Relaxed structures from a DFT study of SiH2(NEt2)2 adsorbed on hydroxylated monoclinic HfO2(-111), with 2.3 terminal OH, 2.3 bridging OH and 2.3 H2O per nm²

They can include metastable forms and reference structures, such as a clean host or a free molecule. Learned potentials proposed many of the starting structures, and made any amorphous part.

A slab (C8H54Hf48N2O112Si), relaxed in r2SCAN+rVV10 with the first 72 atoms held:
225
Lattice="14.5298 0 0 -5.9445 12.018 0 0 0 35" pbc="T T F"
H 2.18 3.369 5
H 9.445 3.369 5
H -0.793 9.378 5
H 6.472 9.378 5
H 0.205 6.006 5.15
H 7.47 6.006 5.15
H -2.767 12.015 5.15
H 4.498 12.015 5.15
O 3.929 0.6 5.249
O 11.194 0.6 5.249
H 3.527 1.527 5.204
H 10.792 1.527 5.204
O 0.957 6.609 5.249
O 8.222 6.609 5.249
H 0.555 7.536 5.204
H 7.819 7.536 5.204
O 2.861 2.971 5.549
O 10.126 2.971 5.549
O -0.111 8.98 5.549
O 7.154 8.98 5.549
H 4.6 4.389 5.776
H 11.865 4.389 5.776
H 1.628 10.398 5.776
H 8.893 10.398 5.776
O -1.87 4.726 6.223
O 5.395 4.726 6.223
O -4.842 10.735 6.223
O 2.423 10.735 6.223
O 6.437 1.038 6.784
O 13.701 1.038 6.784
O 3.464 7.047 6.784
O 10.729 7.047 6.784
O 0.894 4.283 6.934
O 8.159 4.283 6.934
O -2.079 10.292 6.934
O 5.186 10.292 6.934
Hf -0.883 3.156 7.337
Hf 6.381 3.156 7.337
Hf -3.856 9.165 7.337
Hf 3.409 9.165 7.337
Hf 4.547 0.285 7.419
Hf 11.812 0.285 7.419
Hf 1.575 6.294 7.419
Hf 8.84 6.294 7.419
O 4.473 2.422 7.485
O 11.738 2.422 7.485
O 1.501 8.431 7.485
O 8.766 8.431 7.485
O 2.497 0.797 7.561
O 9.762 0.797 7.561
Hf 2.481 2.946 7.597
Hf 9.746 2.946 7.597
O -0.475 6.806 7.561
O 6.79 6.806 7.561
Hf -0.491 8.954 7.597
Hf 6.773 8.954 7.597
Hf 0.632 0.088 7.899
Hf 7.897 0.088 7.899
Hf -2.34 6.097 7.899
Hf 4.925 6.097 7.899
O 3.103 4.87 8.197
O 10.367 4.87 8.197
O 0.13 10.88 8.197
O 7.395 10.88 8.197
O 0.626 2.219 8.479
O 7.891 2.219 8.479
O -2.346 8.228 8.479
O 4.919 8.228 8.479
O -1.35 4.4 8.805
O 5.915 4.4 8.805
O -4.323 10.409 8.805
O 2.942 10.409 8.805
O 4.666 0.563 9.457
O 11.934 0.564 9.459
O 1.698 6.577 9.457
O 8.96 6.575 9.461
O 2.817 2.797 9.837
O 10.083 2.797 9.839
O -0.155 8.808 9.841
O 7.112 8.807 9.841
O 0.323 0.146 10.023
O 7.59 0.148 10.021
O -2.648 6.158 10.025
O 4.619 6.16 10.021
Hf 2.746 4.966 10.358
Hf 10.012 4.967 10.362
Hf -0.225 10.973 10.358
Hf 7.043 10.972 10.361
Hf 0.93 2.11 10.613
Hf 8.197 2.111 10.616
O 0.863 4.239 10.596
O 8.13 4.237 10.603
Hf -2.04 8.123 10.632
Hf 5.225 8.122 10.617
O -2.108 10.245 10.608
O 5.157 10.246 10.599
O -1.066 2.577 10.816
O 6.199 2.579 10.811
Hf -1.134 4.709 10.807
Hf 6.132 4.71 10.807
O -4.039 8.586 10.817
O 3.228 8.588 10.818
Hf -4.106 10.711 10.814
Hf 3.16 10.717 10.809
Hf 11.582 1.845 11.037
Hf 4.319 1.851 11.032
Hf 1.344 7.858 11.038
Hf 8.61 7.857 11.046
O 2.441 0.657 11.391
O 9.707 0.659 11.395
O -0.529 6.672 11.391
O 6.734 6.671 11.397
O 4.247 4.026 11.565
O 11.511 4.018 11.573
O 1.273 10.031 11.574
O 8.54 10.028 11.579
O 5.375 0.24 11.936
O 12.633 0.23 11.943
O 2.4 6.247 11.94
O 9.664 6.248 11.946
O 1.132 2.416 12.621
O 8.389 2.403 12.627
O -1.857 8.412 12.649
O 5.424 8.421 12.631
O -0.826 4.591 12.937
O 6.437 4.59 12.937
O 3.47 10.6 12.942
O -3.79 10.596 12.961
O 11.226 1.935 13.188
O 3.962 1.953 13.172
O 0.993 7.949 13.188
O 8.248 7.951 13.201
Hf 2.138 0.726 13.51
Hf 9.405 0.717 13.523
Hf -0.836 6.726 13.521
Hf 6.433 6.724 13.522
O 0.277 0.009 13.849
Hf 4.573 3.863 13.794
Hf 11.837 3.857 13.796
Hf 1.602 9.87 13.799
Hf 8.877 9.867 13.818
O 7.542 0.003 13.856
O 2.583 4.393 13.902
O 9.844 4.381 13.899
O -2.696 5.999 13.883
O 4.569 6.013 13.863
O -0.393 10.402 13.925
O 6.881 10.394 13.933
Hf 5.491 0.528 13.962
Hf 12.756 0.517 13.976
Hf 2.516 6.529 13.972
Hf 9.784 6.525 13.984
Hf 0.676 3.668 14.09
Hf 7.941 3.663 14.093
Hf -2.293 9.678 14.148
Hf 4.97 9.673 14.099
O -1.099 2.533 14.478
O 6.158 2.534 14.482
O -4.081 8.519 14.486
O 3.188 8.54 14.484
O 0.635 5.777 14.634
O 7.886 5.774 14.629
O -2.332 11.831 14.61
O 4.921 11.788 14.635
O 1.683 2.105 15.193
O 8.937 2.092 15.198
O -1.238 8.061 15.171
O 5.956 8.092 15.207
H 9.742 2.441 15.623
H 2.494 2.464 15.598
H -0.46 8.43 15.624
H 6.75 8.42 15.66
O 11.402 3.748 15.844
O 4.143 3.78 15.844
O 1.214 9.841 15.854
O 8.509 9.904 15.873
O 6.115 0.203 16.157
O 13.362 0.215 16.154
H 6.871 0.805 16.23
H 14.11 0.825 16.232
H 10.721 5.175 16.184
H 3.509 5.262 16.197
O 10.283 6.086 16.159
O 3.13 6.195 16.16
H 3.899 6.778 16.241
H 0.576 11.293 16.184
H 7.839 11.304 16.182
H -2.342 10.075 16.345
H 12.088 3.343 16.381
H 4.83 3.372 16.378
H 10.966 6.718 16.423
H 1.902 9.429 16.384
H 9.197 9.607 16.478
H -3.909 11.835 16.674
H 0.169 6.999 17.142
H -3.272 8.092 17.501
Si -2.618 9.411 17.665
H 3.977 0.741 17.831
C -3.944 11.888 17.763
H 2.668 1.925 17.903
H 0.977 0.159 18.028
C 2.982 0.934 18.238
C 0.392 7.152 18.199
H 1.264 7.806 18.272
N -3.689 10.562 18.324
H -0.514 11.02 18.337
N -1.203 9.063 18.538
H 0.681 6.186 18.62
H -1.665 7.055 18.809
H 0.712 9.874 18.809
C -0.806 7.719 18.95
H 8.66 8.955 18.925
C -0.334 10.153 18.977
H 8.169 10.65 18.956
H 3.049 0.954 19.328
C 8.747 9.889 19.485
C -4.32 10.297 19.615
H -0.596 7.722 20.027
H -3.76 9.503 20.124
H -4.229 11.185 20.254
C -0.548 10.547 20.434
H 8.294 9.744 20.468
H -1.571 10.896 20.585
H 0.134 11.351 20.718
H -0.371 9.707 21.108

A slab (C8H54Hf48N2O112Si), relaxed in r2SCAN+rVV10 with the first 72 atoms held:
225
Lattice="14.5298 0 0 -5.9445 12.018 0 0 0 35" pbc="T T F"
H 2.18 3.369 5
H 9.445 3.369 5
H -0.793 9.378 5
H 6.472 9.378 5
H 0.205 6.006 5.15
H 7.47 6.006 5.15
H -2.767 12.015 5.15
H 4.498 12.015 5.15
O 3.929 0.6 5.249
O 11.194 0.6 5.249
H 3.527 1.527 5.204
H 10.792 1.527 5.204
O 0.957 6.609 5.249
O 8.222 6.609 5.249
H 0.555 7.536 5.204
H 7.819 7.536 5.204
O 2.861 2.971 5.549
O 10.126 2.971 5.549
O -0.111 8.98 5.549
O 7.154 8.98 5.549
H 4.6 4.389 5.776
H 11.865 4.389 5.776
H 1.628 10.398 5.776
H 8.893 10.398 5.776
O -1.87 4.726 6.223
O 5.395 4.726 6.223
O -4.842 10.735 6.223
O 2.423 10.735 6.223
O 6.437 1.038 6.784
O 13.701 1.038 6.784
O 3.464 7.047 6.784
O 10.729 7.047 6.784
O 0.894 4.283 6.934
O 8.159 4.283 6.934
O -2.079 10.292 6.934
O 5.186 10.292 6.934
Hf -0.883 3.156 7.337
Hf 6.381 3.156 7.337
Hf -3.856 9.165 7.337
Hf 3.409 9.165 7.337
Hf 4.547 0.285 7.419
Hf 11.812 0.285 7.419
Hf 1.575 6.294 7.419
Hf 8.84 6.294 7.419
O 4.473 2.422 7.485
O 11.738 2.422 7.485
O 1.501 8.431 7.485
O 8.766 8.431 7.485
O 2.497 0.797 7.561
O 9.762 0.797 7.561
Hf 2.481 2.946 7.597
Hf 9.746 2.946 7.597
O -0.475 6.806 7.561
O 6.79 6.806 7.561
Hf -0.491 8.954 7.597
Hf 6.773 8.954 7.597
Hf 0.632 0.088 7.899
Hf 7.897 0.088 7.899
Hf -2.34 6.097 7.899
Hf 4.925 6.097 7.899
O 3.103 4.87 8.197
O 10.367 4.87 8.197
O 0.13 10.88 8.197
O 7.395 10.88 8.197
O 0.626 2.219 8.479
O 7.891 2.219 8.479
O -2.346 8.228 8.479
O 4.919 8.228 8.479
O -1.35 4.4 8.805
O 5.915 4.4 8.805
O -4.323 10.409 8.805
O 2.942 10.409 8.805
O 4.67 0.568 9.458
O 11.932 0.567 9.461
O 1.694 6.571 9.457
O 8.962 6.573 9.459
O 2.817 2.799 9.841
O 10.085 2.798 9.841
O -0.155 8.806 9.836
O 7.111 8.805 9.839
O 0.325 0.149 10.025
O 7.591 0.151 10.021
O -2.649 6.155 10.023
O 4.618 6.157 10.021
Hf 2.747 4.963 10.358
Hf 10.015 4.962 10.361
Hf -0.225 10.975 10.357
Hf 7.04 10.976 10.361
Hf 0.933 2.114 10.632
Hf 8.197 2.113 10.617
O 0.865 4.237 10.608
O 8.129 4.237 10.599
Hf -2.042 8.119 10.613
Hf 5.226 8.119 10.616
O -2.109 10.247 10.595
O 5.158 10.246 10.602
O -1.066 2.577 10.818
O 6.2 2.579 10.819
Hf -1.133 4.702 10.814
Hf 6.132 4.708 10.809
O -4.038 8.585 10.816
O 3.228 8.588 10.811
Hf -4.106 10.718 10.807
Hf 3.16 10.719 10.806
Hf 4.317 1.849 11.038
Hf 11.583 1.848 11.046
Hf 1.347 7.86 11.032
Hf 8.611 7.853 11.037
O 2.444 0.662 11.391
O 9.707 0.662 11.397
O -0.531 6.666 11.391
O 6.735 6.668 11.395
O 4.246 4.022 11.573
O 11.513 4.019 11.58
O 1.275 10.034 11.565
O 8.539 10.027 11.572
O 5.372 0.237 11.939
O 12.636 0.238 11.946
O 2.403 6.248 11.936
O 9.661 6.239 11.944
O 1.117 2.403 12.649
O 8.398 2.412 12.631
O -1.839 8.424 12.621
O 5.417 8.412 12.627
O 6.444 4.591 12.943
O -3.797 10.6 12.937
O 3.466 10.599 12.937
O -0.817 4.587 12.961
O 3.966 1.94 13.188
O 11.221 1.942 13.201
O 8.254 7.944 13.188
O 0.991 7.962 13.171
Hf 2.137 0.716 13.521
Hf 9.406 0.715 13.522
Hf -0.833 6.734 13.509
Hf 6.434 6.726 13.523
Hf 4.576 3.861 13.799
Hf 11.851 3.858 13.819
O -2.695 6.018 13.849
Hf 1.601 9.872 13.794
Hf 8.866 9.866 13.796
O 7.542 0.003 13.862
O 2.581 4.393 13.927
O 9.855 4.385 13.936
O 4.571 6.011 13.854
O -0.389 10.401 13.902
O 6.872 10.389 13.899
O -5.668 12.008 13.882
Hf 5.489 0.519 13.971
Hf 12.757 0.515 13.983
Hf 2.52 6.537 13.962
Hf 9.785 6.526 13.976
Hf 0.681 3.669 14.147
Hf 7.944 3.664 14.1
Hf -2.296 9.677 14.089
Hf 4.969 9.672 14.093
O -1.108 2.509 14.485
O 6.163 2.53 14.483
O -4.071 8.542 14.477
O 3.187 8.542 14.482
O 0.641 5.823 14.61
O 7.895 5.779 14.636
O -2.337 11.786 14.634
O 4.915 11.783 14.628
O 1.734 2.05 15.172
O 8.93 2.083 15.207
O -1.29 8.113 15.193
O 5.965 8.1 15.198
H 2.511 2.417 15.628
H 6.77 8.449 15.624
H -0.48 8.471 15.601
H 9.724 2.411 15.659
O 1.171 9.79 15.845
O 8.43 9.756 15.843
O 4.194 3.833 15.853
O 11.488 3.895 15.875
O 13.254 0.077 16.158
O 6.101 0.185 16.159
H 6.869 0.769 16.242
H 3.552 5.285 16.185
H 10.818 5.299 16.185
O 3.146 6.212 16.157
O 10.399 6.228 16.156
H -3.381 6.837 16.227
H 3.901 6.815 16.228
H 7.75 11.185 16.184
H 0.537 11.27 16.196
H 0.63 4.068 16.337
H 13.936 0.711 16.423
H 4.881 3.419 16.382
H 1.858 9.381 16.38
H 9.118 9.352 16.379
H 12.177 3.591 16.476
H -0.917 5.825 16.681
H 3.234 1.024 17.11
H -0.301 2.085 17.488
Si 0.366 3.396 17.655
C -0.946 5.879 17.772
H 1.03 6.748 17.819
H -0.276 7.934 17.915
H -1.968 6.17 18.041
C 3.411 1.14 18.18
C 0.041 6.94 18.241
H 4.28 1.787 18.315
N -0.691 4.552 18.331
H 2.444 5.001 18.353
N 1.788 3.031 18.509
H 3.68 0.159 18.578
H 1.334 1.016 18.709
H 3.705 3.858 18.728
C 2.181 1.68 18.9
H 11.648 2.964 18.942
C 2.664 4.114 18.952
H 11.173 4.662 18.988
H 0.123 6.952 19.33
C 11.749 3.893 19.506
C -1.313 4.287 19.626
H 2.352 1.653 19.984
H -0.757 3.486 20.126
H -1.209 5.17 20.269
C 2.51 4.454 20.43
H 11.304 3.746 20.493
H 1.488 4.774 20.642
H 3.188 5.264 20.707
H 2.739 3.598 21.067

A slab (C8H54Hf48N2O112Si), relaxed in r2SCAN+rVV10 with the first 72 atoms held:
225
Lattice="14.5298 0 0 -5.9445 12.018 0 0 0 35" pbc="T T F"
H 2.18 3.369 5
H 9.445 3.369 5
H -0.793 9.378 5
H 6.472 9.378 5
H 0.205 6.006 5.15
H 7.47 6.006 5.15
H -2.767 12.015 5.15
H 4.498 12.015 5.15
O 3.929 0.6 5.249
O 11.194 0.6 5.249
H 3.527 1.527 5.204
H 10.792 1.527 5.204
O 0.957 6.609 5.249
O 8.222 6.609 5.249
H 0.555 7.536 5.204
H 7.819 7.536 5.204
O 2.861 2.971 5.549
O 10.126 2.971 5.549
O -0.111 8.98 5.549
O 7.154 8.98 5.549
H 4.6 4.389 5.776
H 11.865 4.389 5.776
H 1.628 10.398 5.776
H 8.893 10.398 5.776
O -1.87 4.726 6.223
O 5.395 4.726 6.223
O -4.842 10.735 6.223
O 2.423 10.735 6.223
O 6.437 1.038 6.784
O 13.701 1.038 6.784
O 3.464 7.047 6.784
O 10.729 7.047 6.784
O 0.894 4.283 6.934
O 8.159 4.283 6.934
O -2.079 10.292 6.934
O 5.186 10.292 6.934
Hf -0.883 3.156 7.337
Hf 6.381 3.156 7.337
Hf -3.856 9.165 7.337
Hf 3.409 9.165 7.337
Hf 4.547 0.285 7.419
Hf 11.812 0.285 7.419
Hf 1.575 6.294 7.419
Hf 8.84 6.294 7.419
O 4.473 2.422 7.485
O 11.738 2.422 7.485
O 1.501 8.431 7.485
O 8.766 8.431 7.485
O 2.497 0.797 7.561
O 9.762 0.797 7.561
Hf 2.481 2.946 7.597
Hf 9.746 2.946 7.597
O -0.475 6.806 7.561
O 6.79 6.806 7.561
Hf -0.491 8.954 7.597
Hf 6.773 8.954 7.597
Hf 0.632 0.088 7.899
Hf 7.897 0.088 7.899
Hf -2.34 6.097 7.899
Hf 4.925 6.097 7.899
O 3.103 4.87 8.197
O 10.367 4.87 8.197
O 0.13 10.88 8.197
O 7.395 10.88 8.197
O 0.626 2.219 8.479
O 7.891 2.219 8.479
O -2.346 8.228 8.479
O 4.919 8.228 8.479
O -1.35 4.4 8.805
O 5.915 4.4 8.805
O -4.323 10.409 8.805
O 2.942 10.409 8.805
O 4.667 0.565 9.458
O 11.932 0.566 9.461
O 1.693 6.571 9.457
O 8.961 6.573 9.458
O 2.816 2.798 9.841
O 10.084 2.797 9.841
O -0.156 8.804 9.838
O 7.111 8.807 9.838
O 0.325 0.149 10.025
O 7.59 0.15 10.021
O -2.648 6.156 10.022
O 4.617 6.157 10.021
Hf 2.747 4.963 10.358
Hf 10.015 4.963 10.361
Hf -0.226 10.974 10.358
Hf 7.04 10.976 10.361
Hf 0.931 2.114 10.633
Hf 8.197 2.112 10.616
O 0.865 4.236 10.609
O 8.13 4.237 10.601
Hf -2.042 8.118 10.616
Hf 5.225 8.12 10.614
O -2.108 10.246 10.601
O 5.157 10.247 10.602
O -1.066 2.577 10.817
O 6.199 2.579 10.815
Hf -1.133 4.703 10.815
Hf 6.132 4.708 10.807
O -4.038 8.587 10.814
O 3.226 8.587 10.812
Hf -4.106 10.718 10.808
Hf 3.159 10.718 10.807
Hf 4.317 1.848 11.038
Hf 11.583 1.848 11.045
Hf 1.344 7.858 11.034
Hf 8.611 7.855 11.036
O 2.441 0.663 11.397
O 9.707 0.661 11.396
O -0.532 6.665 11.397
O 6.736 6.668 11.392
O 4.245 4.021 11.572
O 11.514 4.02 11.575
O 1.272 10.031 11.567
O 8.539 10.029 11.574
O 5.373 0.237 11.94
O 12.641 0.24 11.946
O 2.4 6.248 11.936
O 9.665 6.245 11.939
O 8.39 2.407 12.63
O -1.844 8.417 12.626
O 5.417 8.412 12.624
O 1.11 2.404 12.652
O 6.442 4.591 12.94
O -3.8 10.6 12.94
O 3.462 10.601 12.935
O -0.817 4.585 12.965
O 3.965 1.941 13.186
O 11.221 1.94 13.197
O 8.253 7.943 13.186
O 0.987 7.955 13.179
Hf 2.136 0.718 13.527
Hf 9.402 0.717 13.521
Hf -0.834 6.728 13.521
Hf 6.432 6.727 13.519
Hf 4.575 3.864 13.794
Hf 11.846 3.855 13.817
O 4.568 6.013 13.841
Hf 1.6 9.872 13.796
Hf 8.864 9.865 13.797
O 7.54 0.004 13.867
O 2.579 4.397 13.923
O 9.847 4.388 13.905
O -2.696 6.015 13.861
O -0.39 10.4 13.905
O 6.869 10.389 13.889
O -5.666 12.008 13.911
Hf 5.488 0.519 13.972
Hf 12.755 0.512 13.983
Hf 2.516 6.535 13.962
Hf 9.782 6.525 13.973
Hf 7.943 3.665 14.095
Hf -2.297 9.675 14.092
Hf 4.966 9.673 14.088
Hf 0.679 3.665 14.153
O -1.105 2.501 14.492
O 6.16 2.531 14.482
O -4.075 8.542 14.483
O 3.186 8.544 14.475
O 0.638 5.809 14.633
O 7.892 5.779 14.634
O -2.337 11.786 14.634
O 4.91 11.783 14.625
O 1.768 2.078 15.169
O 8.938 2.094 15.205
O -1.293 8.111 15.197
O 5.958 8.099 15.196
H 2.559 2.449 15.6
H 9.737 2.437 15.641
H 6.766 8.45 15.618
H -0.488 8.461 15.62
O 11.451 3.864 15.849
O 8.399 9.727 15.839
O 1.186 9.804 15.848
O 4.195 3.841 15.851
O 3.184 6.25 16.141
O 13.19 0.028 16.165
O 6.097 0.191 16.163
H 6.861 0.78 16.247
H 3.577 5.32 16.183
H 10.786 5.26 16.164
O 10.371 6.194 16.154
H 3.947 6.846 16.176
H 7.693 11.138 16.179
H 0.54 11.278 16.199
H 11.12 6.798 16.255
H 4.886 3.42 16.371
H 9.086 9.328 16.38
H 1.879 9.4 16.378
H 13.86 0.654 16.478
H 12.12 3.53 16.471
H 0.421 4.004 16.488
H -1.349 5.75 16.796
H 0.251 1.643 17.349
H 11.249 1.484 17.455
H 3.272 1.263 17.567
Si 0.263 3.083 17.66
C -1.199 5.856 17.871
H 2.006 5.248 18.022
H -0.123 5.944 18.041
N -1.339 3.383 18.239
H -1.653 6.797 18.186
C 11.159 1.925 18.449
H 10.496 2.79 18.386
H 4.28 2.403 18.466
H 11.624 4.74 18.514
C 3.523 1.622 18.566
N 1.659 3.282 18.614
C -1.818 4.708 18.646
H 3.383 4.463 18.739
C 2.296 4.575 18.832
H 13.169 1.414 18.971
C 12.531 2.303 18.993
H 3.975 0.796 19.12
H 10.689 1.187 19.103
C 2.285 2.144 19.286
H 1.552 1.336 19.369
H -1.633 4.848 19.723
H 12.452 2.601 20.048
C 1.951 5.208 20.175
H 2.538 2.424 20.316
H 0.876 5.387 20.252
H 2.466 6.165 20.291
H 2.245 4.569 21.009

A slab (C8H54Hf48N2O112Si), relaxed in r2SCAN+rVV10 with the first 72 atoms held:
225
Lattice="14.5298 0 0 -5.9445 12.018 0 0 0 35" pbc="T T F"
H 2.18 3.369 5
H 9.445 3.369 5
H -0.793 9.378 5
H 6.472 9.378 5
H 0.205 6.006 5.15
H 7.47 6.006 5.15
H -2.767 12.015 5.15
H 4.498 12.015 5.15
O 3.929 0.6 5.249
O 11.194 0.6 5.249
H 3.527 1.527 5.204
H 10.792 1.527 5.204
O 0.957 6.609 5.249
O 8.222 6.609 5.249
H 0.555 7.536 5.204
H 7.819 7.536 5.204
O 2.861 2.971 5.549
O 10.126 2.971 5.549
O -0.111 8.98 5.549
O 7.154 8.98 5.549
H 4.6 4.389 5.776
H 11.865 4.389 5.776
H 1.628 10.398 5.776
H 8.893 10.398 5.776
O -1.87 4.726 6.223
O 5.395 4.726 6.223
O -4.842 10.735 6.223
O 2.423 10.735 6.223
O 6.437 1.038 6.784
O 13.701 1.038 6.784
O 3.464 7.047 6.784
O 10.729 7.047 6.784
O 0.894 4.283 6.934
O 8.159 4.283 6.934
O -2.079 10.292 6.934
O 5.186 10.292 6.934
Hf -0.883 3.156 7.337
Hf 6.381 3.156 7.337
Hf -3.856 9.165 7.337
Hf 3.409 9.165 7.337
Hf 4.547 0.285 7.419
Hf 11.812 0.285 7.419
Hf 1.575 6.294 7.419
Hf 8.84 6.294 7.419
O 4.473 2.422 7.485
O 11.738 2.422 7.485
O 1.501 8.431 7.485
O 8.766 8.431 7.485
O 2.497 0.797 7.561
O 9.762 0.797 7.561
Hf 2.481 2.946 7.597
Hf 9.746 2.946 7.597
O -0.475 6.806 7.561
O 6.79 6.806 7.561
Hf -0.491 8.954 7.597
Hf 6.773 8.954 7.597
Hf 0.632 0.088 7.899
Hf 7.897 0.088 7.899
Hf -2.34 6.097 7.899
Hf 4.925 6.097 7.899
O 3.103 4.87 8.197
O 10.367 4.87 8.197
O 0.13 10.88 8.197
O 7.395 10.88 8.197
O 0.626 2.219 8.479
O 7.891 2.219 8.479
O -2.346 8.228 8.479
O 4.919 8.228 8.479
O -1.35 4.4 8.805
O 5.915 4.4 8.805
O -4.323 10.409 8.805
O 2.942 10.409 8.805
O 4.667 0.564 9.458
O 11.933 0.566 9.461
O 1.694 6.573 9.458
O 8.961 6.573 9.459
O 2.816 2.796 9.839
O 10.083 2.796 9.839
O -0.155 8.806 9.838
O 7.112 8.808 9.841
O 0.326 0.147 10.023
O 7.59 0.148 10.023
O -2.648 6.157 10.023
O 4.617 6.158 10.021
Hf 2.747 4.965 10.36
Hf 10.013 4.963 10.36
Hf -0.225 10.973 10.358
Hf 7.04 10.977 10.364
Hf 0.931 2.109 10.617
Hf 8.197 2.111 10.617
O 0.865 4.237 10.608
O 8.129 4.237 10.601
Hf -2.041 8.12 10.62
Hf 5.225 8.12 10.616
O -2.108 10.246 10.602
O 5.158 10.248 10.605
O -1.066 2.58 10.811
O 6.199 2.578 10.818
Hf -1.135 4.707 10.809
Hf 6.132 4.709 10.809
O -4.038 8.586 10.819
O 3.226 8.588 10.811
Hf -4.105 10.715 10.812
Hf 3.159 10.716 10.809
Hf 4.317 1.848 11.038
Hf 11.584 1.849 11.044
Hf 1.346 7.858 11.038
Hf 8.61 7.854 11.039
O 2.441 0.658 11.4
O 9.708 0.66 11.397
O -0.532 6.671 11.394
O 6.734 6.669 11.395
O 4.247 4.022 11.569
O 11.51 4.018 11.574
O 1.272 10.028 11.572
O 8.541 10.029 11.578
O 5.374 0.236 11.939
O 12.645 0.245 11.947
O 9.662 6.24 11.943
O 2.403 6.251 11.939
O 1.119 2.397 12.629
O 8.396 2.411 12.63
O -1.846 8.422 12.633
O 5.413 8.411 12.626
O -0.828 4.591 12.942
O 6.439 4.593 12.942
O 3.466 10.598 12.939
O -3.795 10.601 12.951
O 3.961 1.944 13.183
O 11.224 1.942 13.198
O 0.988 7.949 13.189
O 8.254 7.944 13.184
Hf 2.138 0.718 13.53
Hf 9.407 0.716 13.523
Hf -0.834 6.726 13.52
Hf 6.43 6.73 13.527
Hf 4.573 3.862 13.797
Hf 11.841 3.861 13.81
Hf 1.603 9.869 13.802
Hf 8.859 9.863 13.802
O 7.544 0.002 13.857
O 2.579 4.394 13.892
O 9.849 4.388 13.925
O -2.699 6.015 13.855
O 4.568 6.011 13.868
O -0.386 10.396 13.92
O 6.868 10.4 13.884
O -5.666 12.009 13.895
Hf 5.496 0.524 13.967
Hf 12.761 0.52 13.987
Hf 2.516 6.529 13.973
Hf 9.782 6.528 13.978
Hf 0.678 3.666 14.091
Hf 7.941 3.666 14.097
Hf -2.293 9.675 14.109
Hf 4.97 9.671 14.094
O -1.102 2.525 14.481
O 6.161 2.534 14.481
O -4.078 8.542 14.491
O 3.186 8.538 14.482
O 0.63 5.78 14.633
O 7.893 5.78 14.633
O -2.32 11.803 14.62
O 4.919 11.787 14.632
O 1.694 2.118 15.183
O 8.931 2.088 15.203
O -1.279 8.083 15.184
O 5.974 8.109 15.19
H 9.728 2.424 15.647
H 2.496 2.471 15.611
H -0.481 8.431 15.62
H 6.787 8.472 15.6
O 4.143 3.792 15.843
O 8.331 9.661 15.827
O 11.464 3.839 15.863
O 1.201 9.821 15.859
O 13.254 0.068 16.169
O 6.114 0.204 16.153
H 6.873 0.8 16.234
H 3.5 5.261 16.198
H 10.791 5.28 16.202
O 3.115 6.193 16.16
O 10.374 6.201 16.161
H 7.674 11.147 16.181
H 0.565 11.293 16.195
H 3.879 6.78 16.256
H 11.111 6.816 16.282
H 4.812 3.371 16.39
H 12.158 3.455 16.407
H 9.026 9.285 16.376
H 1.895 9.42 16.391
H -4.237 11.469 16.39
H 13.981 0.61 16.513
H -3.02 9.618 16.787
H -0.251 2.782 17.072
H -1.358 9.983 17.271
H 3.015 1.321 17.389
Si 2.179 0.114 17.63
C -2.364 9.757 17.659
H -1.922 7.654 17.782
C -0.459 2.8 18.146
H 13.111 2.304 18.315
C -2.318 8.443 18.426
N -2.907 10.869 18.425
N 0.841 0.705 18.533
H -0.558 3.841 18.463
H 8.472 10.871 18.504
H 1.607 2.63 18.701
H 5.368 0.286 18.751
H -3.314 8.156 18.772
C 0.67 2.104 18.903
H 13.394 0.176 19.007
H -0.165 10.632 19.12
C 8.461 11.786 19.107
H -1.661 8.509 19.295
C -0.717 11.503 19.479
C -2.199 11.195 19.662
H 0.492 2.188 19.983
H 3.245 0.046 20.102
H -2.322 10.382 20.388
H -0.275 11.808 20.43
H -4.833 10.911 20.649
C 8.739 11.425 20.561
H 7.958 10.766 20.946
H 0.181 0.295 21.196
